Relaxed crystal structures

CaScPd6 (P4/mmm), relaxed in r2SCAN:
{"group": "P4/mmm", "cell": {"a": 4.042, "c": 8.037}, "sites": [["Ca", "1a", 0, 0, 0], ["Sc", "1b", 0, 0, 0.5], ["Pd", "1c", 0.5, 0.5, 0], ["Pd", "1d", 0.5, 0.5, 0.5], ["Pd", "4i", 0, 0.5, 0.2622]]}

NaCaPd6 (P4/mmm), relaxed in r2SCAN:
{"group": "P4/mmm", "cell": {"a": 4.039, "c": 8.027}, "sites": [["Ca", "1a", 0, 0, 0], ["Na", "1b", 0, 0, 0.5], ["Pd", "1c", 0.5, 0.5, 0], ["Pd", "1d", 0.5, 0.5, 0.5], ["Pd", "4i", 0, 0.5, 0.2572]]}

BaLaPd6 (P4/mmm), relaxed in r2SCAN:
{"group": "P4/mmm", "cell": {"a": 4.249, "c": 8.533}, "sites": [["Ba", "1a", 0, 0, 0], ["La", "1b", 0, 0, 0.5], ["Pd", "1c", 0.5, 0.5, 0], ["Pd", "1d", 0.5, 0.5, 0.5], ["Pd", "4i", 0, 0.5, 0.2615]]}

YWPd6 (P4/mmm), relaxed in r2SCAN:
{"group": "P4/mmm", "cell": {"a": 3.997, "c": 8.02}, "sites": [["Y", "1a", 0, 0, 0], ["W", "1b", 0, 0, 0.5], ["Pd", "1c", 0.5, 0.5, 0], ["Pd", "1d", 0.5, 0.5, 0.5], ["Pd", "4i", 0, 0.5, 0.2676]]}

KBaPd6 (P-6m2), relaxed in r2SCAN:
{"group": "P-6m2", "cell": {"a": 5.563, "c": 17.806}, "sites": [["Ba", "1c", "1/3", "2/3", 0], ["K", "2h", "1/3", "2/3", 0.2108], ["Ba", "2i", "2/3", "1/3", 0.2893], ["K", "1f", "2/3", "1/3", 0.5], ["Pd", "1a", 0, 0, 0], ["Pd", "1e", "2/3", "1/3", 0], ["Pd", "1b", 0, 0, 0.5], ["Pd", "1d", "1/3", "2/3", 0.5], ["Pd", "2g", 0, 0, 0.25], ["Pd", "6n", 0.8328, 0.1672, 0.1235], ["Pd", "6n", 0.1671, 0.8329, 0.378]]}

CaLaPd6 (P4/mmm), relaxed in r2SCAN:
{"group": "P4/mmm", "cell": {"a": 4.161, "c": 16.488}, "sites": [["Ca", "2g", 0, 0, 0.1207], ["La", "2g", 0, 0, 0.3697], ["Pd", "2h", 0.5, 0.5, 0.122], ["Pd", "2h", 0.5, 0.5, 0.3726], ["Pd", "2f", 0, 0.5, 0], ["Pd", "2e", 0, 0.5, 0.5], ["Pd", "4i", 0, 0.5, 0.2449]]}

SrThPd6 (P4/mmm), relaxed in r2SCAN:
{"group": "P4/mmm", "cell": {"a": 4.19, "c": 25.286}, "sites": [["Sr", "1a", 0, 0, 0], ["Sr", "2g", 0, 0, 0.1662], ["Th", "2g", 0, 0, 0.3318], ["Th", "1b", 0, 0, 0.5], ["Pd", "1c", 0.5, 0.5, 0], ["Pd", "2h", 0.5, 0.5, 0.1702], ["Pd", "2h", 0.5, 0.5, 0.3371], ["Pd", "1d", 0.5, 0.5, 0.5], ["Pd", "4i", 0, 0.5, 0.0843], ["Pd", "4i", 0, 0.5, 0.2553], ["Pd", "4i", 0, 0.5, 0.4178]]}

CaLaPd6 (P4mm), no spin, relaxed in r2SCAN:
{"group": "P4mm", "cell": {"a": 8.355, "c": 16.676}, "sites": [["Ca", "4d", 0.2476, 0.2476, 0.1207], ["La", "4d", 0.2505, 0.2505, 0.3717], ["La", "4d", 0.2513, 0.2513, 0.6278], ["Ca", "4d", 0.2389, 0.2389, 0.8777], ["Pd", "1a", 0, 0, 0.1407], ["Pd", "1b", 0.5, 0.5, 0.1266], ["Pd", "2c", 0.5, 0, 0.1386], ["Pd", "1a", 0, 0, 0.3756], ["Pd", "1b", 0.5, 0.5, 0.3759], ["Pd", "2c", 0.5, 0, 0.3738], ["Pd", "1a", 0, 0, 0.6244], ["Pd", "1b", 0.5, 0.5, 0.6251], ["Pd", "2c", 0.5, 0, 0.6262], ["Pd", "1a", 0, 0, 0.9849], ["Pd", "1b", 0.5, 0.5, 0.8702], ["Pd", "2c", 0.5, 0, 0.8619], ["Pd", "4e", 0.3244, 0, 0.0004], ["Pd", "4f", 0.271, 0.5, -0.0032], ["Pd", "4e", 0.2508, 0, 0.25], ["Pd", "4f", 0.2548, 0.5, 0.2477], ["Pd", "4e", 0.2508, 0, 0.5], ["Pd", "4f", 0.2493, 0.5, 0.5], ["Pd", "4e", 0.2474, 0, 0.7484], ["Pd", "4f", 0.2532, 0.5, 0.7529]]}

CeRhPd6 (P4/mmm), relaxed in r2SCAN:
{"group": "P4/mmm", "cell": {"a": 4.069, "c": 15.526}, "sites": [["Rh", "2f", 0, 0.5, 0], ["Ce", "2g", 0, 0, 0.1263], ["Pd", "2h", 0.5, 0.5, 0.1307], ["Pd", "4i", 0, 0.5, 0.2597], ["Pd", "2g", 0, 0, 0.3824], ["Pd", "2h", 0.5, 0.5, 0.381], ["Pd", "2e", 0, 0.5, 0.5]]}

EuYPd6 (P4/mmm), relaxed in r2SCAN:
{"group": "P4/mmm", "cell": {"a": 4.122, "c": 16.517}, "sites": [["Eu", "2g", 0, 0, 0.1267], ["Y", "2g", 0, 0, 0.3768], ["Pd", "2h", 0.5, 0.5, 0.1271], ["Pd", "2h", 0.5, 0.5, 0.3771], ["Pd", "2f", 0, 0.5, 0], ["Pd", "2e", 0, 0.5, 0.5], ["Pd", "4i", 0, 0.5, 0.2549]]}

CaPrPd6 (P4/mmm), relaxed in r2SCAN:
{"group": "P4/mmm", "cell": {"a": 4.158, "c": 32.855}, "sites": [["Ca", "2g", 0, 0, 0.0607], ["Ca", "2g", 0, 0, 0.1821], ["Pr", "2g", 0, 0, 0.3071], ["Pr", "2g", 0, 0, 0.4359], ["Pd", "2h", 0.5, 0.5, 0.0604], ["Pd", "2h", 0.5, 0.5, 0.182], ["Pd", "2h", 0.5, 0.5, 0.3074], ["Pd", "2h", 0.5, 0.5, 0.4358], ["Pd", "2f", 0, 0.5, 0], ["Pd", "2e", 0, 0.5, 0.5], ["Pd", "4i", 0, 0.5, 0.1212], ["Pd", "4i", 0, 0.5, 0.2437], ["Pd", "4i", 0, 0.5, 0.3717]]}

Ca8La8Pd48C (P4/mmm), no spin, relaxed in r2SCAN:
{"group": "P4/mmm", "cell": {"a": 8.334, "c": 16.511}, "sites": [["Ca", "8r", 0.2547, 0.2547, 0.1228], ["La", "8r", 0.2497, 0.2497, 0.3704], ["Pd", "2g", 0, 0, 0.1251], ["Pd", "2h", 0.5, 0.5, 0.1223], ["Pd", "4i", 0, 0.5, 0.1223], ["Pd", "2g", 0, 0, 0.3729], ["Pd", "2h", 0.5, 0.5, 0.3735], ["Pd", "4i", 0, 0.5, 0.3735], ["Pd", "4l", 0.2518, 0, 0], ["Pd", "4n", 0.2493, 0.5, 0], ["Pd", "4m", 0.2497, 0, 0.5], ["Pd", "4o", 0.2499, 0.5, 0.5], ["Pd", "8s", 0.2505, 0, 0.2446], ["Pd", "8t", 0.2499, 0.5, 0.2466], ["C", "1a", 0, 0, 0]]}

SrYPd6 (P4/mmm), relaxed in r2SCAN:
{"group": "P4/mmm", "cell": {"a": 4.143, "c": 16.663}, "sites": [["Sr", "2g", 0, 0, 0.1286], ["Y", "2g", 0, 0, 0.3782], ["Pd", "2h", 0.5, 0.5, 0.129], ["Pd", "2h", 0.5, 0.5, 0.3788], ["Pd", "2f", 0, 0.5, 0], ["Pd", "2e", 0, 0.5, 0.5], ["Pd", "4i", 0, 0.5, 0.2598]]}

CaLaPd6 (P4/mmm), relaxed in BEEF-vdW:
{"group": "P4/mmm", "cell": {"a": 4.24, "c": 16.817}, "sites": [["Ca", "2g", 0, 0, 0.1215], ["La", "2g", 0, 0, 0.3707], ["Pd", "2h", 0.5, 0.5, 0.1228], ["Pd", "2h", 0.5, 0.5, 0.3732], ["Pd", "2f", 0, 0.5, 0], ["Pd", "2e", 0, 0.5, 0.5], ["Pd", "4i", 0, 0.5, 0.246]]}
